Relaxed point defects in LuTaO4 (P2/c)

Each is one defect in a periodic cell, named by the atoms that it adds and removes. Nearby atoms may have rearranged, and its site needn't be the most stable one. Unless it was free, the lattice is the bulk crystal's, which may come from another functional.

Hf in place of one Lu atom (HfLu15O64Ta16, charge -1), loosely relaxed in r2SCAN:
96
Lattice="0 10.8571 0 -10.109 5.4286 0.0356 -1.064 5.4286 10.4088" pbc="T T T"
O -1.212 3.084 0.013
O -1.37 8.481 0.022
O -8.804 13.195 0.06
O -8.789 7.656 0.203
O -3.816 4.994 0.528
O -8.93 10.388 0.512
O -3.782 10.481 0.47
O -9.028 15.845 0.599
Hf -0.375 1.231 1.194
Ta -2.635 3.652 1.269
Lu -5.154 6.646 1.326
Lu -0.19 6.64 1.288
Ta -2.681 9.199 1.296
Lu -5.11 12.127 1.336
Ta -7.759 14.669 1.324
Ta -7.716 9.234 1.351
O -6.535 4.99 2.12
O -1.497 4.981 2.097
O -6.481 10.423 2.103
O -1.492 10.484 2.057
O -6.647 7.758 2.595
O -1.593 7.845 2.64
O -3.981 8.48 2.577
O -6.667 13.221 2.591
O -3.938 13.896 2.627
O -1.383 2.434 2.721
O -8.999 14.012 2.711
O -8.891 8.688 2.797
O -9.299 16.891 3.003
O -4.131 5.871 3.141
O -4.103 11.26 3.135
O -9.201 11.37 3.116
Lu -0.428 4.201 3.89
Ta -8.003 7.09 3.893
Ta -2.914 7.069 3.913
Lu -5.458 9.593 3.919
Lu -0.426 9.632 3.898
Ta -7.982 12.525 3.922
Ta -2.88 12.502 3.861
Lu -5.465 15.028 3.906
O -6.817 5.867 4.701
O -1.747 5.873 4.736
O -6.785 11.305 4.693
O -1.72 11.289 4.698
O -4.233 7.761 5.199
O -6.938 8.5 5.2
O -1.872 8.486 5.229
O -4.202 13.16 5.192
O -6.92 13.926 5.236
O -1.869 13.912 5.224
O -9.271 7.729 5.27
O -9.273 13.167 5.283
O -4.414 10.364 5.735
O -9.444 15.804 5.716
O -4.405 15.808 5.704
O -9.46 10.393 5.752
Lu -5.715 6.668 6.536
Ta -8.251 9.185 6.519
Ta -3.21 9.161 6.54
Lu -5.728 12.091 6.503
Lu -0.669 12.107 6.499
Ta -8.254 14.6 6.544
Ta -3.199 14.615 6.501
Lu -0.694 6.672 6.554
O -1.998 4.949 7.3
O -7.052 10.39 7.3
O -2.021 10.414 7.29
O -7.058 15.813 7.324
O -7.237 7.739 7.794
O -4.539 8.466 7.8
O -7.237 13.173 7.825
O -2.163 13.2 7.82
O -4.529 13.908 7.79
O -9.571 19.361 7.842
O -2.184 7.78 7.87
O -9.573 13.932 7.882
O -4.665 11.302 8.305
O -9.712 16.743 8.331
O -4.659 16.701 8.328
O -9.718 11.296 8.377
Lu -5.977 9.63 9.138
Lu -0.957 9.634 9.06
Ta -3.49 12.507 9.105
Lu -5.99 15.045 9.116
Lu -0.932 15 9.101
Ta -8.521 17.951 9.146
Ta -8.548 12.514 9.189
Ta -3.524 7.057 9.259
O -2.136 5.844 9.86
O -7.323 11.33 9.947
O -2.279 11.307 9.88
O -7.296 16.782 9.947
O -4.992 7.965 10.271
O -7.585 19.461 10.349
O -4.817 13.272 10.383
O -7.531 13.983 10.381
